Relaxed surfaces of Zr5Cd4 (P4/mmm)

Miller indices refer to the conventional cell with roughly a = 9.4 Å, c = 4.2 Å. A slab's termination, or an adsorbate's site, needn't be the most stable one. Unless it was free, the lattice is the bulk crystal's, which may come from another functional.

A (301) slab (40 Cd and 50 Zr atoms), relaxed in PBEsol:
90
Lattice="9.279 0 0 0 16.0047 0 0 0 25.1471" pbc="T T F"
Zr 0 7.042 7.371
Cd 0 1.709 7.496
Cd 3.092 1.725 7.497
Cd 6.187 1.725 7.497
Cd 3.131 7.025 7.491
Cd 6.148 7.025 7.491
Cd 0 12.409 7.459
Cd 3.078 12.387 7.476
Cd 6.201 12.387 7.476
Zr 4.64 4.378 7.635
Zr 4.64 9.713 7.556
Zr 1.527 15.068 7.58
Zr 4.64 15.078 7.613
Zr 7.752 15.068 7.58
Zr 1.503 4.445 7.674
Zr 7.776 4.445 7.674
Zr 1.609 9.705 7.679
Zr 7.67 9.705 7.679
Zr 1.545 2.611 10.049
Zr 7.734 2.611 10.049
Zr 1.534 7.893 10.035
Zr 4.64 7.929 10.037
Zr 7.745 7.893 10.035
Zr 0 10.619 10.015
Zr 4.64 13.269 10.046
Cd 3.085 15.941 10.047
Cd 6.194 15.941 10.047
Cd 0 15.955 10.027
Zr 4.64 2.606 10.076
Cd 0 5.264 10.106
Cd 3.103 5.256 10.096
Cd 6.176 5.256 10.096
Cd 3.143 10.602 10.082
Cd 6.136 10.602 10.082
Zr 1.547 13.275 10.061
Zr 7.732 13.275 10.061
Zr 4.64 0.834 12.542
Zr 1.548 0.817 12.566
Zr 7.731 0.817 12.566
Cd 0 3.499 12.56
Cd 3.091 3.496 12.587
Cd 6.188 3.496 12.587
Zr 1.56 6.164 12.574
Zr 4.64 6.164 12.574
Zr 7.719 6.164 12.574
Cd 0 8.829 12.587
Cd 3.091 8.833 12.56
Cd 6.188 8.833 12.56
Zr 1.548 11.512 12.581
Zr 4.64 11.495 12.606
Zr 7.731 11.512 12.581
Zr 0 14.167 12.574
Cd 3.138 14.167 12.574
Cd 6.141 14.167 12.574
Cd 0 7.064 15.041
Zr 0 1.709 15.132
Cd 3.143 1.726 15.065
Cd 6.136 1.726 15.065
Zr 1.534 4.435 15.112
Zr 4.64 4.4 15.111
Zr 7.745 4.435 15.112
Cd 3.103 7.072 15.051
Cd 6.176 7.072 15.051
Zr 1.545 9.718 15.098
Zr 4.64 9.723 15.072
Zr 7.734 9.718 15.098
Cd 0 12.378 15.12
Cd 3.085 12.392 15.1
Cd 6.194 12.392 15.1
Zr 1.547 15.058 15.086
Zr 4.64 15.064 15.101
Zr 7.732 15.058 15.086
Zr 1.609 2.624 17.468
Zr 7.67 2.624 17.468
Zr 1.503 7.883 17.473
Zr 7.776 7.883 17.473
Zr 4.64 7.951 17.512
Zr 4.64 13.256 17.534
Zr 4.64 2.616 17.591
Zr 1.527 13.266 17.567
Zr 7.752 13.266 17.567
Cd 3.131 5.304 17.656
Cd 6.148 5.304 17.656
Cd 0 10.619 17.651
Cd 3.092 10.603 17.65
Cd 6.187 10.603 17.65
Cd 0 15.924 17.688
Cd 3.078 15.946 17.671
Cd 6.201 15.946 17.671
Zr 0 5.287 17.776

A (001) slab (24 Cd and 30 Zr atoms), relaxed in PBEsol with the first 18 atoms held:
54
Lattice="9.279 0 0 0 9.279 0 0 0 25.8669" pbc="T T F"
Zr 0 0 11.847
Cd 3.134 0 11.847
Cd 6.145 0 11.847
Cd 0 3.134 11.847
Cd 3.097 3.097 11.847
Cd 6.182 3.097 11.847
Cd 0 6.145 11.847
Cd 3.097 6.182 11.847
Cd 6.182 6.182 11.847
Zr 1.547 1.547 14.02
Zr 7.732 1.547 14.02
Zr 4.64 1.556 14.02
Zr 1.556 4.64 14.02
Zr 4.64 4.64 14.02
Zr 7.723 4.64 14.02
Zr 1.547 7.732 14.02
Zr 4.64 7.723 14.02
Zr 7.732 7.732 14.02
Zr 0 0 7.564
Cd 3.142 0 7.558
Cd 6.137 0 7.558
Cd 0 3.142 7.558
Cd 3.067 3.067 7.568
Cd 6.212 3.067 7.568
Cd 0 6.137 7.558
Cd 3.067 6.212 7.568
Cd 6.212 6.212 7.568
Zr 4.64 4.64 9.635
Zr 1.518 1.518 9.666
Zr 7.761 1.518 9.666
Zr 4.64 1.559 9.666
Zr 1.559 4.64 9.666
Zr 7.72 4.64 9.666
Zr 4.64 7.72 9.666
Zr 1.518 7.761 9.666
Zr 7.761 7.761 9.666
Zr 0 0 16.213
Cd 3.139 0 16.19
Cd 6.14 0 16.19
Cd 0 3.139 16.19
Cd 3.1 3.1 16.183
Cd 6.179 3.1 16.183
Cd 0 6.14 16.19
Cd 3.1 6.179 16.183
Cd 6.179 6.179 16.183
Zr 1.58 1.58 18.279
Zr 7.699 1.58 18.279
Zr 4.64 4.64 18.27
Zr 1.58 7.699 18.279
Zr 7.699 7.699 18.279
Zr 4.64 1.557 18.351
Zr 1.557 4.64 18.351
Zr 7.722 4.64 18.351
Zr 4.64 7.722 18.351

A (211) slab (32 Cd and 40 Zr atoms), relaxed in PBEsol:
72
Lattice="10.2467 0 0 -3.6879 12.1687 0 0 0 26.0321" pbc="T T F"
Cd 6.634 2.702 7.593
Cd 1.938 6.688 7.571
Cd -2.739 10.677 7.574
Zr -0.379 8.584 7.74
Zr 9.085 0.572 7.806
Zr 4.379 4.775 7.786
Cd -0.863 3.542 8.437
Zr 4.748 7.606 8.393
Cd 0.049 11.569 8.444
Zr 1.416 1.485 8.515
Zr 7.038 5.632 8.596
Zr 2.323 9.559 8.575
Cd 6.525 0.351 9.382
Cd 1.878 4.371 9.424
Zr 4.194 2.366 9.458
Cd 7.511 8.461 9.509
Zr -0.451 6.407 9.572
Zr 5.137 10.48 9.613
Zr 7.005 3.249 10.502
Zr 2.418 7.281 10.488
Zr -2.302 11.384 10.505
Cd 9.386 1.241 10.6
Cd 4.759 5.271 10.611
Cd 0.022 9.301 10.563
Zr 4.23 0.046 11.447
Cd 1.904 2.079 11.499
Zr -0.411 4.12 11.473
Zr 5.203 8.131 11.493
Zr 2.808 10.205 11.501
Cd 7.498 6.1 11.58
Zr 7.051 0.874 12.483
Cd 4.698 2.916 12.483
Zr 2.394 4.948 12.457
Cd 0.074 6.986 12.535
Zr -2.255 8.996 12.505
Cd 5.69 11.02 12.566
Zr -0.406 1.754 13.528
Cd 7.512 3.765 13.497
Cd 2.887 7.834 13.549
Zr 0.535 9.877 13.549
Cd -1.792 11.9 13.466
Zr 5.191 5.803 13.575
Zr 4.777 0.546 14.531
Zr 2.382 2.619 14.539
Cd 0.088 4.65 14.452
Cd 5.682 8.672 14.533
Zr 7.997 6.63 14.559
Zr 3.356 10.704 14.585
Cd 2.827 5.479 15.421
Cd -1.8 9.509 15.432
Cd 7.564 1.449 15.469
Zr 5.167 3.469 15.544
Zr 0.581 7.501 15.53
Zr 6.199 11.535 15.527
Zr 2.448 0.271 16.419
Cd 0.074 2.289 16.523
Zr 8.037 4.344 16.46
Cd 5.708 6.379 16.608
Zr 3.392 8.385 16.574
Cd 1.061 10.399 16.65
Zr 0.548 5.119 17.436
Zr 5.263 1.191 17.457
Zr 6.17 9.266 17.517
Zr 2.838 3.145 17.639
Cd -1.798 7.209 17.595
Cd 3.848 11.35 17.588
Zr 3.207 5.975 18.246
Zr -1.499 10.179 18.226
Zr 7.965 2.166 18.292
Cd 0.951 8.049 18.439
Cd 0.078 0.074 18.458
Cd 5.647 4.062 18.461

A (101) slab (24 Cd and 30 Zr atoms), relaxed in PBEsol with the first 24 atoms held:
54
Lattice="9.279 0 0 0 10.2467 0 0 0 26.8066" pbc="T T F"
Zr 1.547 4.167 11.434
Zr 4.64 4.175 11.43
Zr 7.732 4.167 11.434
Cd 3.097 9.286 11.436
Cd 6.182 9.286 11.436
Cd 0 9.253 11.452
Zr 1.547 1.365 12.747
Zr 7.732 1.365 12.747
Cd 0 6.526 12.729
Cd 3.097 6.493 12.745
Cd 6.182 6.493 12.745
Zr 4.64 1.357 12.751
Zr 0 3.688 14.059
Cd 3.134 3.688 14.059
Cd 6.145 3.688 14.059
Zr 1.556 8.811 14.059
Zr 4.64 8.811 14.059
Zr 7.723 8.811 14.059
Cd 0 0.85 15.388
Cd 3.097 0.883 15.373
Cd 6.182 0.883 15.373
Zr 1.547 6.011 15.37
Zr 4.64 6.019 15.366
Zr 7.732 6.011 15.37
Cd 0 7.52 7.581
Cd 3.079 7.545 7.59
Cd 6.2 7.545 7.59
Cd 0 4.783 8.806
Cd 3.05 4.665 8.866
Cd 6.229 4.665 8.866
Zr 4.64 9.741 8.902
Zr 1.473 9.849 8.932
Zr 7.806 9.849 8.932
Zr 0 1.98 10.04
Cd 3.145 1.885 10.059
Cd 6.134 1.885 10.059
Zr 4.64 6.942 10.122
Zr 1.551 7.012 10.106
Zr 7.728 7.012 10.106
Cd 0 8.368 16.582
Cd 3.095 8.376 16.589
Cd 6.184 8.376 16.589
Zr 1.543 3.207 16.658
Zr 7.736 3.207 16.658
Zr 4.64 3.193 16.751
Zr 4.64 0.394 17.917
Zr 1.542 0.402 17.951
Zr 7.737 0.402 17.951
Cd 3.122 5.567 18.03
Cd 6.157 5.567 18.03
Zr 0 5.55 18.149
Zr 1.523 7.948 19.037
Zr 7.756 7.948 19.037
Zr 4.64 8.005 19.103

A (201) slab (32 Cd and 40 Zr atoms), relaxed in PBEsol with the first 30 atoms held:
72
Lattice="9.279 0 0 0 12.7152 0 0 0 27.1871" pbc="T T F"
Zr 0 5.944 11.2
Cd 3.134 5.944 11.2
Cd 6.145 5.944 11.2
Zr 1.547 8.559 11.729
Zr 4.64 8.566 11.722
Zr 7.732 8.559 11.729
Cd 0 11.203 12.23
Cd 3.097 11.176 12.255
Cd 6.182 11.176 12.255
Zr 1.556 1.072 12.786
Zr 4.64 1.072 12.786
Zr 7.723 1.072 12.786
Cd 0 3.657 13.343
Cd 3.097 3.683 13.318
Cd 6.182 3.683 13.318
Zr 1.547 6.301 13.844
Zr 7.732 6.301 13.844
Zr 4.64 6.294 13.85
Zr 0 8.916 14.372
Cd 3.134 8.916 14.372
Cd 6.145 8.916 14.372
Zr 1.547 11.531 14.901
Zr 4.64 11.537 14.894
Zr 7.732 11.531 14.901
Cd 3.097 1.433 15.427
Cd 6.182 1.433 15.427
Cd 0 1.459 15.402
Zr 1.556 4.044 15.958
Zr 4.64 4.044 15.958
Zr 7.723 4.044 15.958
Zr 1.507 0.354 7.745
Zr 7.773 0.354 7.745
Zr 4.64 0.04 7.763
Zr 0 2.827 7.876
Cd 3.163 2.815 7.997
Cd 6.116 2.815 7.997
Zr 4.64 5.479 8.578
Zr 1.604 5.437 8.697
Zr 7.675 5.437 8.697
Cd 3.068 8.132 9.023
Cd 6.211 8.132 9.023
Cd 0 8.167 9.027
Zr 1.536 10.795 9.569
Zr 7.743 10.795 9.569
Zr 4.64 10.714 9.701
Cd 3.108 0.65 10.228
Cd 6.171 0.65 10.228
Cd 0 0.659 10.241
Zr 1.539 3.259 10.644
Zr 7.74 3.259 10.644
Zr 4.64 3.304 10.666
Cd 0 6.639 16.502
Cd 3.083 6.677 16.474
Cd 6.196 6.677 16.474
Zr 1.523 9.32 16.972
Zr 4.64 9.307 16.994
Zr 7.756 9.32 16.972
Cd 3.134 11.927 17.611
Cd 6.145 11.927 17.611
Zr 0 11.861 17.714
Zr 1.493 1.781 17.969
Zr 4.64 1.844 17.992
Zr 7.786 1.781 17.969
Cd 0 4.421 18.627
Cd 3.097 4.406 18.647
Cd 6.182 4.406 18.647
Zr 4.64 7.046 19.023
Zr 1.538 7.005 19.072
Zr 7.741 7.005 19.072
Cd 3.048 9.604 19.579
Cd 6.231 9.604 19.579
Cd 0 9.459 19.718

A (101) slab (24 Cd and 30 Zr atoms), relaxed in PBEsol:
54
Lattice="9.279 0 0 0 10.2467 0 0 0 25.5314" pbc="T T F"
Cd 0 4.867 7.5
Cd 3.074 4.675 7.565
Cd 6.205 4.675 7.565
Zr 4.64 9.384 7.727
Zr 1.5 9.727 7.75
Zr 7.779 9.727 7.75
Zr 0 1.894 8.576
Cd 3.169 1.789 8.678
Cd 6.11 1.789 8.678
Zr 1.561 7.046 8.886
Zr 7.718 7.046 8.886
Zr 4.64 6.87 9.008
Zr 1.514 4.181 10.064
Zr 4.64 4.162 10.125
Zr 7.765 4.181 10.064
Cd 0 9.275 10.235
Cd 3.098 9.259 10.236
Cd 6.181 9.259 10.236
Zr 1.532 1.4 11.312
Zr 7.747 1.4 11.312
Zr 4.64 1.374 11.384
Cd 0 6.505 11.511
Cd 3.052 6.437 11.553
Cd 6.227 6.437 11.553
Zr 0 3.688 12.766
Cd 3.124 3.688 12.766
Cd 6.155 3.688 12.766
Zr 1.559 8.811 12.766
Zr 4.64 8.811 12.766
Zr 7.72 8.811 12.766
Cd 0 0.87 14.02
Cd 3.052 0.939 13.978
Cd 6.227 0.939 13.978
Zr 4.64 6.002 14.148
Zr 1.532 5.976 14.22
Zr 7.747 5.976 14.22
Cd 0 8.347 15.296
Cd 3.098 8.363 15.296
Cd 6.181 8.363 15.296
Zr 4.64 3.214 15.406
Zr 1.514 3.194 15.467
Zr 7.765 3.194 15.467
Zr 4.64 0.506 16.523
Zr 1.561 0.33 16.645
Zr 7.718 0.33 16.645
Cd 3.169 5.587 16.853
Cd 6.11 5.587 16.853
Zr 0 5.482 16.955
Zr 1.5 7.896 17.781
Zr 7.779 7.896 17.781
Zr 4.64 8.239 17.804
Cd 0 2.509 18.031
Cd 3.074 2.701 17.967
Cd 6.205 2.701 17.967
